Relaxed structures from a DFT study of these cases:
- an O vacancy with added H near the interface of amorphous Al2O3 on amorphous SiO2
- an O vacancy near the interface of amorphous Al2O3 on amorphous SiO2

They can include metastable forms and reference structures, such as a clean host or a free molecule. Learned potentials proposed many of the starting structures, and made any amorphous part.

A periodic cell (Al52HO147Si35, net moment 1 μB), relaxed in r2SCAN:
235
Lattice="11 0 0 0 11 0 0 0 24.3453" pbc="T T T"
Al 2.4 8.41 0.039
Al 5.364 1.001 0.131
Al 2.511 2.914 0.136
O 2.887 6.343 0.199
Si 7.133 7.412 0.231
O 4.204 8.705 0.338
O 1.057 1.956 0.352
Si 8.904 5.151 0.405
O 4.088 2.168 0.499
Al 6.004 4.814 0.582
O 2.395 10.29 0.586
Al 0.892 0.215 0.736
Al 10.528 2.81 0.834
O 7.657 4.343 1.13
O 9.45 1.535 1.151
O 6.086 6.539 1.176
Al 9.854 7.761 1.214
O 8.1 8.317 1.218
O 9.545 6.041 1.64
Al 3.851 9.998 1.611
O 5.141 0.195 1.734
O 1.885 8.001 1.694
O 2.649 3.708 1.762
Al 2.397 6.318 1.935
O 5.443 4.112 2.078
Al 4.18 2.946 2.18
O 10.924 3.54 2.395
Al 8.514 1.266 2.541
O 0.621 10.869 2.484
O 10.52 8.535 2.578
Al 7.412 9.1 2.798
O 7.501 10.839 2.762
O 1.193 5.536 2.941
Al 5.452 6.788 2.918
O 5.793 8.485 2.902
Al 1.26 9.198 2.86
Al 7.13 4.104 2.998
Al 10.328 5.15 2.979
O 7.095 2.271 3.089
Al 1.529 3.687 3.187
O 3.708 6.431 3.185
O 3.062 9.888 3.174
Al 5.936 0.863 3.255
O 4.427 1.996 3.639
O 8.761 4.386 3.681
Al 0.331 0.879 3.903
O 9.607 1.355 3.94
O 1.672 1.999 3.878
O 6.361 5.609 3.953
O 8.378 8.371 4.055
O 10.156 6.273 4.314
Al 10.192 8.004 4.31
O 2.786 4.068 4.436
O 0.964 8.564 4.497
Al 3.86 10.302 4.679
O 5.55 10.834 4.672
Al 3.064 5.752 4.773
Al 3.159 2.341 4.994
Al 9.111 5.2 5.323
Al 9.41 2.354 5.386
O 10.895 3.268 5.416
O 0.246 10.909 5.445
O 2.999 0.553 5.611
O 3.55 8.812 5.595
Al 6.212 5.939 5.782
Al 7.869 8.227 5.763
O 4.379 5.723 5.916
Al 1.87 8.338 5.943
O 6.091 7.745 6.042
O 8.392 3.644 6.053
O 8.011 6.397 6.063
O 1.968 6.582 6.054
O 7.965 10.043 6.083
Al 6.492 0.029 6.221
O 9.821 8.351 6.165
Al 9.687 10.412 6.418
Al 1.591 0.152 6.581
O 6.533 1.667 6.623
O 9.47 1.223 6.729
O 3.475 2.977 6.739
O 10.292 5.467 6.702
Al 4.727 8.495 6.859
Al 10.933 3.902 7.017
O 6.104 4.578 7.043
Al 7.136 3.154 7.151
O 5.595 9.97 7.247
Al 4.336 4.518 7.32
O 1.666 9.508 7.335
Al 9.742 6.889 7.572
O 1.23 1.439 7.718
O 1.469 4.249 7.737
Al 1.77 5.969 7.72
Al 2.409 2.793 8.237
O 10.092 10.459 8.175
Al 10.463 1.279 8.326
O 10.133 3.079 8.389
O 3.366 5.795 8.486
O 0.411 6.928 8.451
O 8.727 8.093 8.519
O 3.994 8.715 8.512
O 8.752 5.678 8.809
O 7.442 3.268 8.954
O 4.349 3.647 9.031
Al 2.421 9.35 8.978
Al 5.679 9.588 8.989
Al 8.897 9.691 9.209
O 7.293 10.384 9.311
Al 9.037 4.031 9.378
Al 7.709 6.967 9.417
O 5.023 0.096 9.713
O 6.2 7.921 9.674
Al 5.95 3.629 9.824
O 1.859 2.75 9.957
O 2.383 10.813 9.967
Al 3.927 5.236 10.134
O 10.796 1.01 10.188
Al 0.554 6.939 10.213
H 1.309 5.433 10.305
O 1.895 8.124 10.263
O 5.732 5.273 10.433
Al 6.637 0.618 10.507
Al 1.546 1.199 10.799
O 9.485 9.839 10.825
O 8.257 1.199 10.949
O 9.872 4.115 10.937
O 5.917 2.386 11.087
O 4.007 6.793 11.126
Al 3.994 10.786 11.096
Si 9.612 0.381 11.212
O 7.777 6.766 11.171
Al 1.341 3.875 11.337
Al 5.877 6.999 11.265
O 10.301 7.298 11.267
O 3.194 4.238 11.601
Si 2.923 7.92 11.586
O 3.669 9.267 11.849
O 3.062 0.966 12.033
O 5.776 10.91 11.952
O 0.89 2.302 12.225
O 7.611 3.955 12.186
Si 9.024 7.088 12.201
Si 9.185 4.275 12.414
Si 6.426 2.964 12.567
O 10.125 0.574 12.739
O 0.859 4.914 12.663
O 1.958 7.336 12.723
O 5.995 7.778 12.835
O 9.233 5.739 13.072
O 5.271 3.915 13.201
Si 3.665 4.063 13.202
O 8.563 8.26 13.203
Si 10.724 1.95 13.351
O 9.698 3.168 13.44
Si 6.057 0.26 13.507
O 6.808 1.717 13.523
Si 1.614 5.982 13.576
Si 3.207 1.12 13.664
Si 7.062 8.436 13.843
O 3.089 2.718 13.916
O 3.066 5.329 14.012
O 4.611 0.52 14.183
O 6.863 10.042 14.151
O 2.087 0.232 14.4
O 0.679 6.434 14.787
O 0.102 1.713 14.892
O 7.03 7.741 15.297
Si 1.061 0.624 15.595
Si 10.981 6.527 16.226
O 0.265 10.363 16.16
O 9.794 5.442 16.448
O 10.341 7.997 16.459
O 1.885 1.311 16.776
Si 6.858 7.84 16.893
O 1.139 6.271 17.309
O 5.397 7.254 17.259
Si 10.685 9.346 17.275
O 7.066 9.417 17.35
O 8.146 1.189 17.607
O 7.809 6.739 17.598
O 1.691 3.723 17.662
Si 8.847 5.522 17.774
O 3.173 8.257 17.894
O 8.195 4.019 17.959
O 9.435 9.985 18.048
Si 1.88 2.196 18.108
Si 7.954 10.595 18.096
Si 1.856 5.208 18.271
O 3.42 5.64 18.289
Si 4.205 7.07 18.299
O 0.711 9.006 18.458
Si 8.011 2.525 18.595
O 3.302 2.002 18.86
O 9.768 6.048 19.006
Si 2.217 8.976 18.971
O 0.748 1.645 19.154
O 6.523 2.3 19.231
O 2.711 10.48 19.172
O 7.296 10.786 19.577
O 1.116 5.184 19.72
O 4.708 7.255 19.844
Si 3.343 0.757 19.903
O 9.061 2.426 19.851
Si 6.345 0.974 20.171
O 4.846 0.421 20.258
Si 10.681 5.705 20.302
O 2.335 8.121 20.341
Si 0.787 1.359 20.771
O 9.712 4.687 21.098
Si 3.662 7.528 21.063
O 2.361 1.131 21.159
Si 9.615 3.109 21.23
O 10.886 0.124 21.26
O 0.028 6.8 21.4
O 0.14 2.629 21.519
O 6.657 1.389 21.669
O 3.371 6.205 21.924
O 4.31 8.649 22.027
O 9.94 8.943 22.111
O 8.667 2.747 22.48
Si 10.082 10.485 22.534
Si 0.042 7.857 22.608
O 8.62 0.132 22.758
Si 7.738 1.476 22.851
O 1.548 8.361 22.907
O 2.499 4.07 23.24
Si 3.436 5.368 23.303
Si 5.066 9.154 23.331
O 5.155 10.726 23.357
O 6.47 8.351 23.481
O 4.969 4.915 23.594
O 8.017 6.23 23.864
O 10.851 10.52 23.934
O 10.527 7.353 24.055
O 6.897 1.728 24.203
O 10.026 4.184 24.215

A periodic cell (Al52HO147Si35, charge +2, net moment 1 μB), relaxed in r2SCAN:
235
Lattice="11 0 0 0 11 0 0 0 24.3453" pbc="T T T"
Al 2.4 8.378 0.038
Al 5.363 1.018 0.123
Al 2.518 2.928 0.153
O 2.895 6.348 0.224
Si 7.127 7.43 0.234
O 1.069 1.964 0.362
Si 8.916 5.173 0.419
O 4.2 8.709 0.352
O 4.101 2.195 0.522
Al 6.026 4.84 0.591
O 2.371 10.287 0.572
Al 0.876 0.221 0.706
Al 10.545 2.833 0.821
O 9.472 1.554 1.141
O 7.675 4.359 1.166
O 6.085 6.564 1.197
Al 9.859 7.768 1.209
O 8.101 8.327 1.225
Al 3.827 10.034 1.571
O 5.134 0.207 1.736
O 9.538 6.051 1.679
O 1.883 7.997 1.705
O 2.655 3.732 1.793
Al 2.407 6.322 1.958
O 5.459 4.156 2.107
Al 4.198 2.984 2.179
O 10.946 3.563 2.393
Al 8.512 1.28 2.505
O 0.632 10.889 2.469
O 10.526 8.555 2.572
Al 7.417 9.115 2.783
Al 1.265 9.216 2.84
O 7.501 10.857 2.755
Al 5.457 6.789 2.93
Al 7.149 4.12 3.002
Al 10.341 5.154 3.002
O 1.207 5.563 3.005
O 5.821 8.477 2.984
O 7.104 2.285 3.104
Al 5.942 0.876 3.236
Al 1.536 3.72 3.22
O 3.71 6.454 3.224
O 3.064 9.907 3.154
O 4.435 2.025 3.638
O 8.785 4.33 3.749
Al 0.331 0.913 3.854
O 9.614 1.39 3.911
O 1.663 2.037 3.936
O 6.402 5.635 3.983
O 8.402 8.435 4.057
O 10.14 6.303 4.32
Al 10.202 8.032 4.293
O 2.793 4.108 4.478
O 0.974 8.579 4.494
Al 3.87 10.323 4.639
O 5.555 10.862 4.672
Al 3.042 5.799 4.813
Al 3.189 2.374 4.984
Al 9.381 2.521 5.254
O 10.853 3.476 5.331
Al 9.164 5.237 5.363
O 0.264 10.925 5.392
O 3.038 0.573 5.602
O 3.552 8.845 5.587
Al 7.894 8.284 5.744
Al 6.244 5.977 5.79
O 4.391 5.822 5.925
Al 1.867 8.379 5.945
O 8.398 3.732 6.125
O 8.069 6.462 6.104
O 6.139 7.776 6.114
O 7.959 10.104 6.101
Al 6.47 0.078 6.215
O 1.968 6.652 6.18
O 9.814 8.405 6.171
Al 9.678 10.555 6.294
Al 1.604 0.188 6.518
O 9.519 1.356 6.604
O 6.535 1.708 6.639
O 3.53 3.022 6.721
O 10.37 5.55 6.758
Al 4.742 8.541 6.821
Al 10.974 3.959 6.984
O 6.1 4.644 7.06
Al 7.113 3.205 7.161
Al 4.327 4.61 7.32
O 1.698 9.571 7.34
O 5.603 10.007 7.265
Al 9.712 6.951 7.529
O 1.247 1.51 7.607
O 1.497 4.297 7.735
Al 1.691 6.048 7.872
O 10.07 10.577 8.056
Al 10.501 1.375 8.208
Al 2.455 2.827 8.163
O 10.156 3.14 8.362
O 3.375 5.859 8.469
O 4.018 8.692 8.485
O 0.326 7.153 8.554
O 8.796 8.107 8.614
O 8.668 5.703 8.736
O 7.421 3.268 8.97
O 4.364 3.685 9.025
Al 2.508 9.428 8.952
Al 5.682 9.555 8.992
Al 8.904 9.772 9.04
Al 9.008 4.081 9.306
O 7.314 10.299 9.351
Al 7.72 6.975 9.453
O 5.096 0.073 9.738
O 6.195 7.872 9.67
O 2.014 2.679 9.873
Al 5.934 3.615 9.873
O 2.495 10.876 9.923
O 10.924 1.002 10.071
Al 3.847 5.223 10.122
Al 0.042 8.025 10.125
O 1.797 8.332 10.308
O 5.675 5.251 10.502
O 10 9.619 10.502
Al 6.704 0.537 10.569
Al 1.655 1.22 10.775
O 9.694 4.117 10.903
O 8.435 0.801 10.978
Si 9.906 0.207 11.098
O 6.02 2.313 11.107
Al 1.508 3.903 11.137
O 3.912 6.787 11.094
Al 4.059 10.806 11.118
O 7.798 6.713 11.185
Al 5.82 6.95 11.269
O 10.377 7.131 11.426
Si 2.888 7.962 11.562
O 3.248 4.126 11.677
O 3.761 9.243 11.749
H 0.243 5.838 11.938
O 5.805 10.869 11.989
O 3.06 0.911 12.087
O 0.946 2.427 12.12
O 7.499 3.957 12.314
Si 8.998 6.96 12.276
Si 9.084 4.158 12.396
O 0.897 5.215 12.376
O 10.514 0.401 12.577
Si 6.391 2.876 12.649
O 5.99 7.705 12.837
O 2.051 7.49 12.852
O 9.251 5.599 13.11
Si 10.838 1.886 13.233
O 8.556 8.176 13.22
O 9.662 2.96 13.277
O 5.215 3.749 13.325
Si 3.621 3.933 13.281
Si 6.081 0.186 13.557
O 6.861 1.626 13.551
Si 1.667 6.107 13.601
Si 3.203 1.024 13.737
Si 7.044 8.349 13.876
O 3.01 2.616 14.003
O 2.961 5.226 14.011
O 4.635 0.472 14.212
O 6.877 9.957 14.169
O 2.11 0.102 14.457
O 0.594 6.376 14.724
O 0.173 1.673 14.776
O 7.02 7.655 15.315
Si 1.042 0.575 15.6
O 0.17 10.364 16.15
Si 10.947 6.493 16.219
O 9.76 5.415 16.428
O 10.335 7.973 16.427
O 1.835 1.29 16.774
Si 6.843 7.797 16.92
O 1.151 6.222 17.235
O 5.377 7.221 17.259
Si 10.652 9.316 17.278
O 7.05 9.379 17.342
O 8.138 1.143 17.619
O 7.792 6.697 17.62
O 1.671 3.695 17.651
Si 8.832 5.478 17.779
O 3.161 8.23 17.897
O 8.195 3.973 17.957
Si 1.853 2.172 18.116
O 9.405 9.919 18.074
Si 7.931 10.553 18.116
Si 1.853 5.182 18.248
O 3.414 5.612 18.269
Si 4.191 7.044 18.307
O 0.707 8.973 18.428
Si 8.001 2.482 18.605
O 3.281 1.975 18.85
O 9.78 6.019 18.98
Si 2.205 8.959 18.969
O 0.723 1.629 19.164
O 6.511 2.264 19.235
O 2.685 10.467 19.161
O 7.267 10.748 19.591
O 1.122 5.193 19.698
Si 3.326 0.736 19.902
O 9.046 2.388 19.864
O 4.69 7.233 19.85
Si 6.324 0.946 20.183
O 4.824 0.397 20.267
Si 10.683 5.689 20.288
O 2.321 8.117 20.348
Si 0.77 1.327 20.778
O 9.723 4.663 21.078
Si 3.649 7.524 21.067
O 2.347 1.112 21.159
Si 9.603 3.089 21.232
O 10.886 0.075 21.261
O 0.014 6.787 21.389
O 0.115 2.584 21.545
O 6.632 1.371 21.683
O 3.366 6.209 21.945
O 4.294 8.646 22.036
O 9.905 8.913 22.141
O 8.643 2.761 22.486
Si 10.064 10.461 22.531
Si 0.019 7.827 22.61
O 8.615 0.136 22.752
Si 7.73 1.477 22.848
O 1.52 8.335 22.926
O 2.496 4.082 23.263
Si 3.44 5.373 23.317
Si 5.051 9.161 23.332
O 5.115 10.734 23.374
O 6.463 8.372 23.493
O 4.971 4.92 23.623
O 7.993 6.227 23.886
O 10.82 10.502 23.944
O 10.503 7.3 24.057
O 6.907 1.721 24.22
O 10.033 4.209 24.221

A periodic cell (Al52HO147Si35, charge -1), relaxed in r2SCAN:
235
Lattice="11 0 0 0 11 0 0 0 24.3453" pbc="T T T"
Al 2.406 8.392 0.045
Al 5.368 0.964 0.145
Al 2.518 2.884 0.15
O 2.882 6.308 0.189
Si 7.152 7.392 0.24
O 4.218 8.656 0.342
O 1.068 1.921 0.372
Si 8.922 5.125 0.407
O 4.087 2.125 0.515
Al 6.008 4.785 0.573
O 2.437 10.258 0.611
Al 0.933 0.18 0.768
Al 10.533 2.776 0.852
O 7.665 4.328 1.121
O 6.081 6.517 1.15
O 9.438 1.518 1.173
Al 9.868 7.74 1.241
O 8.107 8.284 1.25
O 9.583 6.011 1.631
Al 3.894 9.937 1.646
O 5.168 0.153 1.746
O 1.871 7.962 1.685
O 2.648 3.676 1.771
Al 2.393 6.277 1.927
O 5.45 4.071 2.059
Al 4.181 2.921 2.195
O 10.937 3.52 2.393
O 0.655 10.815 2.505
Al 8.532 1.256 2.587
O 10.528 8.506 2.615
Al 7.421 9.076 2.843
O 7.522 10.819 2.798
Al 5.443 6.759 2.89
O 5.793 8.459 2.895
Al 1.28 9.139 2.893
Al 7.155 4.095 2.996
Al 10.337 5.124 2.999
O 1.21 5.504 2.96
O 7.101 2.254 3.1
Al 1.523 3.642 3.213
O 3.703 6.404 3.154
O 3.097 9.804 3.203
Al 5.947 0.835 3.285
O 4.436 1.952 3.635
O 8.784 4.371 3.668
Al 0.353 0.809 3.934
O 1.673 1.948 3.892
O 6.395 5.608 3.871
O 9.656 1.358 3.958
O 8.385 8.374 4.104
O 10.189 6.253 4.323
O 2.786 4.015 4.426
Al 10.201 7.98 4.36
O 1 8.504 4.524
Al 3.883 10.213 4.727
O 5.561 10.781 4.689
Al 3.045 5.71 4.761
Al 3.176 2.284 4.995
Al 9.489 2.373 5.41
O 10.932 3.361 5.422
Al 9.159 5.182 5.36
O 0.264 10.842 5.46
O 2.999 0.477 5.608
O 4.453 5.615 5.735
Al 6.243 5.916 5.723
O 3.571 8.751 5.674
Al 7.895 8.183 5.836
O 7.995 6.366 5.941
O 8.423 3.622 6.026
Al 1.872 8.277 5.999
O 2.034 6.538 6.102
O 7.973 10.008 6.137
O 6.096 7.695 6.193
O 9.857 8.348 6.196
Al 6.501 10.991 6.253
Al 9.699 10.384 6.468
Al 1.606 0.078 6.616
O 6.582 1.643 6.566
O 9.525 1.211 6.712
O 3.59 2.903 6.684
O 10.303 5.507 6.746
O 6.168 4.558 6.955
Al 4.72 8.458 6.987
Al 7.173 3.131 7.133
Al 0.043 3.981 7.052
Al 4.425 4.508 7.232
O 5.589 9.962 7.296
O 1.649 9.444 7.38
O 1.268 1.437 7.655
O 1.649 4.25 7.662
Al 9.915 6.907 7.737
Al 1.979 5.964 7.859
Al 2.533 2.757 8.181
O 3.731 5.935 8.216
O 10.101 10.493 8.217
Al 10.506 1.322 8.312
O 10.161 3.113 8.348
O 0.594 6.932 8.497
O 8.774 8.145 8.534
O 3.937 8.772 8.582
O 8.724 5.738 8.753
O 7.446 3.27 8.898
O 4.4 3.668 8.975
Al 2.308 9.235 9.118
Al 5.659 9.647 9.054
Al 8.928 9.724 9.293
Al 9.088 4.109 9.373
Al 7.724 7.022 9.411
O 7.291 10.386 9.412
O 6.182 7.932 9.607
O 5.036 0.242 9.695
Al 6 3.668 9.843
O 2.005 2.677 9.853
H 2.247 5.397 9.866
Al 3.909 5.283 10.037
O 2.314 10.806 9.956
O 10.789 1.117 10.171
O 5.751 5.307 10.396
Al 0.493 6.441 10.406
O 1.854 7.982 10.41
Al 6.64 0.691 10.568
Al 1.526 1.276 10.79
O 9.541 9.95 10.885
O 8.24 1.244 11.004
Al 1.356 4.079 10.977
Al 3.936 10.867 11.016
O 8.992 4.017 11.063
O 10.216 7.421 11.092
Si 9.629 0.499 11.229
O 6.025 2.555 11.223
O 4.03 6.745 11.175
O 7.733 6.824 11.158
Al 5.861 6.998 11.244
O 3.154 4.117 11.637
Si 2.998 7.933 11.609
O 3.853 9.251 11.552
O 5.708 0.008 11.959
O 2.925 0.889 12.069
O 0.873 2.577 12.12
O 1.067 5.656 12.104
Si 9.029 7.189 12.119
Si 8.901 4.381 12.598
O 10.196 0.774 12.721
Si 6.29 3.025 12.81
O 5.972 7.778 12.824
O 7.369 4.166 13.03
O 9.281 5.88 13.031
O 2.357 7.658 13.07
O 8.538 8.354 13.135
Si 3.425 3.929 13.231
Si 10.783 2.177 13.294
O 5.006 3.773 13.417
Si 5.962 0.253 13.535
O 9.795 3.403 13.502
Si 1.667 6.244 13.491
Si 3.082 1.016 13.705
O 6.698 1.695 13.654
Si 7.048 8.448 13.802
O 2.865 2.587 13.994
O 2.775 5.18 14.039
O 4.496 0.431 14.199
O 6.779 10.031 14.153
O 1.986 0.103 14.457
O 0.559 6.509 14.629
O 0.167 1.845 14.834
O 7.069 7.737 15.261
Si 0.957 0.661 15.576
Si 10.943 6.565 16.106
O 0.053 10.477 16.166
O 9.77 5.475 16.389
O 10.315 8.029 16.422
O 1.784 1.282 16.804
Si 6.859 7.847 16.844
O 1.137 6.281 17.155
O 5.386 7.295 17.222
O 7.067 9.424 17.312
Si 10.636 9.368 17.261
O 8.17 1.174 17.617
O 1.68 3.747 17.624
O 7.775 6.729 17.578
Si 8.845 5.538 17.727
O 8.23 4.017 17.946
O 3.205 8.343 17.913
Si 1.846 2.224 18.089
O 9.407 9.925 18.134
Si 7.944 10.579 18.094
Si 1.838 5.256 18.167
O 3.398 5.697 18.205
Si 4.203 7.112 18.267
O 0.728 9.023 18.389
Si 8.029 2.523 18.582
O 3.285 2.015 18.81
O 9.761 6.093 18.955
Si 2.204 9.012 18.98
O 0.737 1.744 19.199
O 6.538 2.307 19.222
O 2.627 10.523 19.268
O 1.117 5.28 19.633
O 7.254 10.771 19.559
O 4.693 7.233 19.826
Si 3.323 0.817 19.902
O 9.06 2.423 19.854
O 4.824 0.454 20.227
Si 6.334 0.976 20.151
Si 10.682 5.758 20.246
O 2.328 8.12 20.332
Si 0.801 1.42 20.804
O 9.738 4.71 21.032
Si 3.651 7.505 21.049
O 2.39 1.27 21.172
Si 9.58 3.145 21.224
O 10.998 0.113 21.281
O 0.002 6.833 21.378
O 0.071 2.619 21.596
O 6.647 1.343 21.66
O 3.357 6.177 21.91
O 4.323 8.602 22.031
O 9.946 8.983 22.12
O 8.552 2.865 22.436
Si 10.141 10.521 22.542
Si 0.033 7.873 22.607
O 8.717 0.255 22.73
Si 7.729 1.523 22.829
O 1.55 8.347 22.911
O 2.509 4.032 23.242
Si 3.436 5.339 23.293
Si 5.076 9.117 23.336
O 5.156 10.69 23.366
O 6.495 8.339 23.491
O 4.973 4.893 23.58
O 8.042 6.216 23.869
O 10.884 10.511 23.957
O 10.513 7.375 24.053
O 6.883 1.723 24.184
O 10.031 4.143 24.214

A periodic cell (Al52HO147Si35, net moment 1 μB), relaxed in r2SCAN:
235
Lattice="11 0 0 0 11 0 0 0 24.3453" pbc="T T T"
Al 2.326 8.706 0.016
Al 5.336 1.022 0.135
Al 2.494 2.932 0.132
Si 7.097 7.455 0.164
O 4.147 8.697 0.239
O 1.009 2.011 0.323
O 2.933 6.178 0.296
O 4.086 2.214 0.507
Si 8.886 5.22 0.458
Al 5.976 4.847 0.592
O 2.476 10.407 0.623
Al 0.937 0.285 0.735
Al 10.496 2.879 0.836
O 9.4 1.611 1.13
O 6.052 6.599 1.127
O 8.037 8.393 1.15
O 7.631 4.414 1.186
Al 9.799 7.806 1.219
O 1.827 8.085 1.612
O 5.157 0.238 1.745
O 9.473 6.101 1.729
Al 4.071 9.838 1.721
O 2.577 3.679 1.768
Al 2.332 6.405 1.911
O 5.393 4.189 2.1
Al 4.139 3.006 2.178
O 10.869 3.629 2.402
Al 8.472 1.38 2.532
O 10.441 8.674 2.536
O 0.632 10.961 2.467
O 5.587 8.675 2.632
Al 7.302 9.216 2.692
Al 5.388 6.897 2.821
Al 1.25 9.28 2.823
O 7.477 10.943 2.776
Al 7.098 4.22 3.034
O 1.162 5.615 2.965
O 7.053 2.371 3.122
Al 10.281 5.213 3.087
O 3.666 6.557 3.146
Al 1.484 3.774 3.197
O 3.055 9.91 3.165
Al 5.902 0.948 3.277
O 4.387 2.043 3.626
O 8.726 4.381 3.844
Al 0.288 0.966 3.867
O 9.606 1.544 3.891
O 6.351 5.794 3.87
O 1.587 2.116 3.95
O 8.157 8.417 3.955
Al 10.095 8.171 4.248
O 2.814 4.131 4.376
O 10.102 6.423 4.354
O 0.934 8.604 4.415
Al 3.088 5.812 4.712
Al 3.799 10.373 4.679
O 5.488 10.912 4.695
Al 3.133 2.412 4.966
Al 9.392 2.718 5.223
O 10.849 3.733 5.35
O 0.22 0.026 5.369
Al 9.163 5.448 5.514
O 2.966 0.637 5.596
O 3.49 8.883 5.58
Al 6.21 6.097 5.743
Al 7.845 8.396 5.732
O 4.427 5.727 5.802
Al 1.785 8.385 5.88
O 9.716 8.784 5.892
O 2.038 6.636 5.97
O 7.938 6.581 6.006
O 6.013 7.893 6.129
O 7.808 10.219 6.118
Al 6.35 0.168 6.299
O 8.505 3.88 6.265
Al 9.585 10.611 6.262
Al 1.534 0.208 6.529
O 9.488 1.477 6.542
O 6.49 1.829 6.632
O 3.504 3.055 6.698
O 10.359 5.779 6.929
Al 4.614 8.631 6.891
Al 10.909 4.127 7.048
O 6.169 4.716 7.007
Al 7.162 3.286 7.197
O 1.597 9.584 7.218
Al 4.436 4.567 7.267
O 5.399 10.137 7.35
O 1.187 1.568 7.591
O 1.504 4.385 7.722
Al 1.988 6.08 7.665
O 9.988 10.671 8.037
Al 2.389 2.862 8.107
Al 10.407 1.45 8.165
O 3.611 5.871 8.322
Al 10.153 6.822 8.302
O 0.96 7.4 8.323
O 10.15 3.239 8.41
O 3.819 8.665 8.521
O 8.964 8.134 8.661
Al 2.062 8.953 8.898
O 7.395 3.342 8.998
O 4.441 3.696 9.029
O 8.75 5.73 8.961
Al 5.637 9.579 9.052
Al 8.928 9.823 9.138
O 7.264 10.37 9.231
Al 8.983 4.049 9.463
Al 7.77 7.093 9.479
O 6.185 7.9 9.641
O 2.045 2.652 9.838
O 2.119 10.585 9.804
O 5.025 0.009 9.976
O 10.786 1.177 10.038
Al 5.947 3.584 9.979
Al 3.963 5.266 10.048
H 2.109 5.164 10.051
O 5.793 5.254 10.522
Al 6.724 0.542 10.561
Al 1.456 1.183 10.627
O 8.295 1.391 10.637
O 1.855 7.916 10.593
O 9.528 10.028 10.743
Al 0.558 6.66 10.844
Al 3.587 10.611 10.823
O 9.664 4.197 11.049
Si 9.604 0.583 11.065
Al 1.731 3.89 11.165
O 4.055 6.721 11.18
O 7.806 6.932 11.233
O 5.939 2.321 11.264
Al 5.91 6.946 11.33
O 10.342 7.56 11.627
O 3.426 4.021 11.715
Si 3.043 7.864 11.74
O 3.82 9.227 11.78
O 2.755 0.759 11.886
O 6.672 10.581 11.995
O 0.94 2.539 12.085
O 1.101 5.413 12.136
Si 8.978 7.226 12.365
O 7.577 3.876 12.532
O 10.1 0.86 12.58
Si 9.107 4.349 12.555
Si 6.424 2.822 12.794
O 5.943 7.617 12.958
O 2.366 7.426 13.144
O 9.143 5.828 13.166
Si 10.841 2.134 13.252
Si 3.692 3.804 13.316
Si 6.24 0.047 13.443
O 8.45 8.345 13.378
Si 3.171 0.856 13.487
O 5.278 3.712 13.523
O 4.646 0.304 13.576
O 9.937 3.412 13.559
Si 1.724 6.003 13.58
O 6.861 1.553 13.692
O 3.076 2.416 13.884
Si 6.942 8.327 14.01
O 2.892 4.99 14.078
O 2.193 10.962 14.399
O 6.614 9.869 14.463
O 0.328 1.677 14.707
O 0.592 6.203 14.679
O 7.01 7.531 15.409
Si 1.121 0.516 15.494
O 0.167 10.357 16.046
Si 10.983 6.393 16.171
O 9.741 5.392 16.441
O 10.469 7.91 16.39
O 1.919 1.169 16.718
Si 6.831 7.702 16.994
O 1.152 6.055 17.218
Si 10.699 9.3 17.183
O 5.384 7.073 17.334
O 7.008 9.287 17.43
O 8.161 1.074 17.618
O 1.581 3.534 17.731
O 7.813 6.65 17.73
Si 8.856 5.43 17.81
O 3.088 7.994 17.844
O 8.229 3.915 17.964
O 9.407 9.833 17.969
Si 1.852 1.995 18.089
Si 7.942 10.477 18.105
Si 1.834 5.038 18.26
O 3.413 5.416 18.27
Si 4.156 6.867 18.317
O 0.765 9.088 18.362
Si 8.043 2.42 18.596
O 3.267 1.868 18.87
Si 2.251 8.878 18.891
O 9.812 5.93 19.025
O 2.979 10.295 19.027
O 0.734 1.325 19.084
O 6.555 2.217 19.234
O 7.317 10.699 19.6
O 1.154 5.147 19.733
O 9.098 2.327 19.849
Si 3.391 0.594 19.872
O 4.608 7.125 19.861
Si 6.397 0.912 20.203
Si 10.712 5.614 20.336
O 2.269 8.098 20.314
O 4.885 0.419 20.351
Si 0.773 1.151 20.716
O 2.323 0.806 21.095
O 9.774 4.565 21.129
Si 3.59 7.52 21.069
Si 9.713 2.979 21.216
O 10.755 0.058 21.306
O 0.27 2.533 21.372
O 0.013 6.724 21.441
O 6.79 1.351 21.671
O 4.267 8.72 21.924
O 3.329 6.254 22.009
O 9.901 8.859 22.207
O 8.876 2.549 22.526
Si 10.046 10.403 22.624
Si 0.027 7.777 22.653
Si 7.796 1.404 22.918
O 1.521 8.343 22.91
O 8.576 10.989 22.949
O 2.539 4.025 23.184
Si 5.023 9.176 23.25
Si 3.451 5.339 23.335
O 6.417 8.344 23.388
O 5.162 10.742 23.351
O 5.01 4.902 23.553
O 8.013 6.267 23.869
O 10.918 10.478 23.971
O 10.535 7.284 24.114
O 6.881 1.75 24.202
O 9.987 4.258 24.233
